Relaxed structures from a DFT study of the reaction H2(g) + CH3* → H* + CH4(g) (exchange with a surface group; the molecule's H atom bonds to the surface group's C atom, and the rest of the molecule stays on the surface) at a surface In atom on otherwise H-covered InN(0001)

They can include metastable forms and reference structures, such as a clean host or a free molecule. Learned potentials proposed many of the starting structures, and made any amorphous part.

A slab (B3CF9H20In48N48), relaxed in r2SCAN+rVV10 with the first 45 atoms held:
129
Lattice="12.2549 0 0 -6.1275 10.6131 0 0 0 27.5" pbc="T T F"
F 3.507 1.156 6
F 9.5 2.459 6
F -0.753 3.46 6
F -2.62 4.693 6
F 3.373 5.997 6
F 5.375 6.998 6
F 3.507 8.231 6
F -2.754 9.535 6
F -0.753 10.536 6
B 4.085 0 6.457
B -2.042 3.538 6.457
B 4.085 7.075 6.457
H 10.213 0 6.987
H 1.021 1.769 6.987
H 7.149 1.769 6.987
H 4.085 3.538 6.987
H 1.021 5.307 6.987
H 7.149 5.307 6.987
H -2.043 7.075 6.987
H -5.106 8.844 6.987
H 1.021 8.844 6.987
N 4.085 0 7.997
N 10.213 0 7.997
N 1.021 1.769 7.997
N 7.149 1.769 7.997
N -2.042 3.538 7.997
N 4.085 3.538 7.997
N 1.021 5.307 7.997
N 7.149 5.307 7.997
N -2.043 7.075 7.997
N 4.085 7.075 7.997
N -5.106 8.844 7.997
N 1.021 8.844 7.997
In 2.042 0 8.685
In 8.17 0 8.685
In -1.021 1.769 8.685
In 5.106 1.769 8.685
In 2.042 3.538 8.685
In 8.17 3.538 8.685
In -1.021 5.307 8.685
In 5.106 5.307 8.685
In -4.085 7.075 8.685
In 2.042 7.075 8.685
In -1.021 8.844 8.685
In 5.106 8.844 8.685
N 2.039 0 10.846
N 8.17 0 10.826
N -1.019 1.766 10.847
N 5.107 1.772 10.847
N 2.043 3.538 10.826
N 8.166 3.537 10.847
N -1.02 5.31 10.847
N 5.108 5.304 10.846
N -4.085 7.075 10.826
N 2.039 7.075 10.846
N -1.019 8.842 10.847
N 5.108 8.847 10.846
In 10.21 0 11.547
In 1.023 1.771 11.547
In 7.149 1.766 11.547
In 4.082 3.538 11.548
In 1.022 5.304 11.547
In 7.15 5.309 11.547
In -2.045 7.076 11.547
In -5.105 8.842 11.547
In 1.023 8.846 11.547
In 4.085 0 11.556
In -2.043 3.538 11.555
In 4.085 7.075 11.556
N 4.085 0.001 13.74
N 10.2 0 13.693
N 1.028 1.779 13.693
N 7.154 1.758 13.693
N -2.042 3.538 13.74
N 4.073 3.538 13.695
N 1.027 5.296 13.693
N 7.155 5.317 13.693
N -2.055 7.076 13.693
N 4.085 7.076 13.74
N -5.1 8.834 13.693
N 1.027 8.855 13.693
In 2.009 0 14.393
In -1.004 1.739 14.393
In 5.123 1.799 14.397
In 8.136 3.538 14.392
In -1.004 5.336 14.393
In 5.123 5.277 14.396
In 2.009 7.075 14.393
In -1.004 8.815 14.393
In 5.123 8.874 14.393
In 8.17 0 14.454
In 2.043 3.538 14.457
In -4.085 7.075 14.454
N 2.004 -0.001 16.563
N 11.251 1.734 16.562
N 5.126 1.8 16.567
N 2.039 3.537 16.577
N 8.131 3.538 16.561
N -1.004 5.34 16.563
N 5.127 5.275 16.564
N -4.084 7.076 16.575
N 2.004 7.075 16.563
N -1.002 8.81 16.563
N 5.125 8.879 16.562
N 2.043 10.612 16.575
In 4.086 -0.001 16.891
In -2.043 3.538 16.889
In 4.086 7.076 16.89
In 10.189 -0.001 17.405
In 7.161 1.749 17.401
In 1.031 1.788 17.401
In 4.062 3.539 17.423
In 1.032 5.286 17.401
In 7.16 5.327 17.401
In -2.065 7.075 17.404
In -5.095 8.825 17.404
In 1.032 8.864 17.404
H 10.235 0 19.134
H 1.002 1.741 19.132
H 7.152 1.79 19.132
H 1.003 5.331 19.132
H 7.146 5.285 19.132
H -2.02 7.077 19.134
H 1.01 8.826 19.134
H -5.117 8.863 19.134
C 4.104 3.557 19.59
H 5.134 3.499 19.94
H 3.537 2.711 19.979
H 3.646 4.475 19.958

A slab (B3CF9H22In48N48), relaxed in r2SCAN+rVV10 with the first 45 atoms held:
131
Lattice="12.2549 0 0 -6.1275 10.6131 0 0 0 27.5" pbc="T T F"
F 3.507 1.156 6
F 9.5 2.459 6
F -0.753 3.46 6
F -2.62 4.693 6
F 3.373 5.997 6
F 5.375 6.998 6
F 3.507 8.231 6
F -2.754 9.535 6
F -0.753 10.536 6
B 4.085 0 6.457
B -2.042 3.538 6.457
B 4.085 7.075 6.457
H 10.213 0 6.987
H 1.021 1.769 6.987
H 7.149 1.769 6.987
H 4.085 3.538 6.987
H 1.021 5.307 6.987
H 7.149 5.307 6.987
H -2.043 7.075 6.987
H -5.106 8.844 6.987
H 1.021 8.844 6.987
N 4.085 0 7.997
N 10.213 0 7.997
N 1.021 1.769 7.997
N 7.149 1.769 7.997
N -2.042 3.538 7.997
N 4.085 3.538 7.997
N 1.021 5.307 7.997
N 7.149 5.307 7.997
N -2.043 7.075 7.997
N 4.085 7.075 7.997
N -5.106 8.844 7.997
N 1.021 8.844 7.997
In 2.042 0 8.685
In 8.17 0 8.685
In -1.021 1.769 8.685
In 5.106 1.769 8.685
In 2.042 3.538 8.685
In 8.17 3.538 8.685
In -1.021 5.307 8.685
In 5.106 5.307 8.685
In -4.085 7.075 8.685
In 2.042 7.075 8.685
In -1.021 8.844 8.685
In 5.106 8.844 8.685
N 2.039 0 10.847
N 8.17 0 10.826
N -1.019 1.766 10.847
N 5.107 1.772 10.847
N 2.043 3.538 10.826
N 8.167 3.538 10.847
N -1.02 5.309 10.847
N 5.108 5.303 10.845
N -4.085 7.075 10.826
N 2.039 7.075 10.846
N -1.019 8.842 10.847
N 5.108 8.848 10.846
In 10.21 0 11.546
In 1.023 1.771 11.547
In 7.15 1.767 11.547
In 4.083 3.538 11.548
In 1.023 5.304 11.547
In 7.149 5.309 11.548
In -2.045 7.076 11.546
In -5.106 8.842 11.547
In 1.023 8.846 11.547
In 4.085 0 11.557
In -2.043 3.538 11.557
In 4.085 7.075 11.553
N 4.085 0 13.742
N 10.201 0 13.693
N 1.027 1.779 13.694
N 7.155 1.76 13.693
N -2.042 3.538 13.742
N 4.073 3.539 13.694
N 1.028 5.297 13.693
N 7.153 5.318 13.695
N -2.054 7.076 13.693
N 4.086 7.075 13.733
N -5.101 8.834 13.693
N 1.028 8.855 13.693
In 2.007 -0.001 14.393
In -1.004 1.738 14.393
In 5.123 1.8 14.394
In 8.135 3.539 14.392
In -1.003 5.337 14.392
In 5.12 5.28 14.4
In 2.014 7.076 14.392
In -1.003 8.815 14.393
In 5.12 8.87 14.394
In 8.17 0.001 14.452
In 2.043 3.539 14.456
In -4.085 7.076 14.452
N 2.004 -0.001 16.565
N 8.17 0.002 16.575
N 11.252 1.735 16.564
N 5.127 1.8 16.562
N 2.038 3.539 16.577
N 8.131 3.54 16.564
N -1.003 5.341 16.563
N 5.123 5.276 16.567
N -4.083 7.078 16.574
N 2.008 7.076 16.557
N -1 8.81 16.565
N 5.123 8.876 16.558
In 4.086 0.001 16.888
In -2.042 3.538 16.889
In 4.085 7.077 16.922
In 7.159 1.749 17.4
In 1.033 1.79 17.402
In 4.063 3.537 17.419
In 1.034 5.291 17.395
In 7.157 5.329 17.395
In -2.066 7.077 17.403
In 7.155 8.825 17.399
In 1.036 8.862 17.396
In 4.064 10.61 17.4
H 1.01 1.749 19.134
H 7.139 1.797 19.132
H 7.125 5.312 19.129
H 1.02 5.353 19.128
H -2.019 7.078 19.134
H 1.049 8.807 19.129
H 7.119 8.848 19.131
H 4.104 10.599 19.131
H 4.385 6.968 19.535
H 3.679 7.227 19.511
C 4.097 3.484 19.587
H 3.85 2.479 19.932
H 5.089 3.75 19.95
H 3.356 4.176 19.988

A slab (B3F9H18In48N48), relaxed in r2SCAN+rVV10 with the first 45 atoms held:
126
Lattice="12.2549 0 0 -6.1275 10.6131 0 0 0 27.5" pbc="T T F"
F 3.507 1.156 6
F 9.5 2.459 6
F -0.753 3.46 6
F -2.62 4.693 6
F 3.373 5.997 6
F 5.375 6.998 6
F 3.507 8.231 6
F -2.754 9.535 6
F -0.753 10.536 6
B 4.085 0 6.457
B -2.042 3.538 6.457
B 4.085 7.075 6.457
H 10.213 0 6.987
H 1.021 1.769 6.987
H 7.149 1.769 6.987
H 4.085 3.538 6.987
H 1.021 5.307 6.987
H 7.149 5.307 6.987
H -2.043 7.075 6.987
H -5.106 8.844 6.987
H 1.021 8.844 6.987
N 4.085 0 7.997
N 10.213 0 7.997
N 1.021 1.769 7.997
N 7.149 1.769 7.997
N -2.042 3.538 7.997
N 4.085 3.538 7.997
N 1.021 5.307 7.997
N 7.149 5.307 7.997
N -2.043 7.075 7.997
N 4.085 7.075 7.997
N -5.106 8.844 7.997
N 1.021 8.844 7.997
In 2.042 0 8.685
In 8.17 0 8.685
In -1.021 1.769 8.685
In 5.106 1.769 8.685
In 2.042 3.538 8.685
In 8.17 3.538 8.685
In -1.021 5.307 8.685
In 5.106 5.307 8.685
In -4.085 7.075 8.685
In 2.042 7.075 8.685
In -1.021 8.844 8.685
In 5.106 8.844 8.685
N 11.23 1.763 10.846
N 2.047 3.542 10.836
N 8.169 3.538 10.846
N -1.021 5.309 10.846
N 5.108 5.299 10.847
N 2.034 7.079 10.835
N 8.167 7.078 10.825
N -1.015 8.839 10.847
N 5.109 8.853 10.835
N -4.092 10.606 10.847
N 2.046 10.608 10.826
N 5.104 1.777 10.858
In 1.018 1.767 11.532
In 7.158 1.763 11.538
In 1.022 5.318 11.546
In 7.152 5.31 11.546
In -2.049 7.075 11.544
In 4.082 7.084 11.53
In -2.046 10.605 11.545
In -2.04 3.537 11.558
In 4.085 3.546 11.574
In 1.028 8.843 11.559
In 7.139 8.837 11.559
In 4.085 10.606 11.56
N 1.015 1.768 13.679
N 7.17 1.753 13.687
N -2.04 3.537 13.743
N 1.027 5.326 13.692
N 7.161 5.322 13.691
N -2.058 7.076 13.689
N 4.079 7.095 13.682
N 1.042 8.843 13.702
N 7.133 8.826 13.703
N -2.049 10.596 13.734
N 4.079 10.596 13.703
N 4.08 3.555 13.755
In 5.14 1.762 14.336
In 11.241 1.727 14.394
In 1.991 3.543 14.392
In 8.135 3.542 14.394
In -1.005 5.343 14.393
In 5.129 5.369 14.387
In -0.989 8.801 14.389
In -4.132 10.602 14.384
In -4.083 7.082 14.46
In 2.058 7.08 14.455
In 5.098 8.839 14.461
In 2.052 10.603 14.461
N 1.996 0.002 16.55
N 8.171 0.002 16.584
N -0.99 1.737 16.564
N 5.137 1.765 16.556
N 2.002 3.541 16.555
N 8.138 3.53 16.563
N -1.003 5.343 16.56
N 5.138 5.348 16.553
N 2.043 7.076 16.581
N 8.168 7.074 16.582
N -0.999 8.803 16.556
N 5.102 8.843 16.588
In -2.033 3.538 16.889
In 4.077 3.573 16.875
In -2.061 10.578 16.882
In 7.19 1.742 17.415
In 1.026 1.77 17.409
In 1.031 5.34 17.407
In 7.166 5.324 17.406
In -2.071 7.075 17.409
In 4.072 7.098 17.408
In 1.046 8.844 17.403
In 7.126 8.82 17.403
In 4.079 10.591 17.405
H 10.221 0.102 19.132
H 1.102 1.788 19.136
H 7.038 1.829 19.136
H 0.998 5.213 19.131
H 7.144 5.227 19.133
H 4.101 6.984 19.134
H -2.003 7.068 19.136
H -5.028 8.907 19.128
H 0.952 8.872 19.13
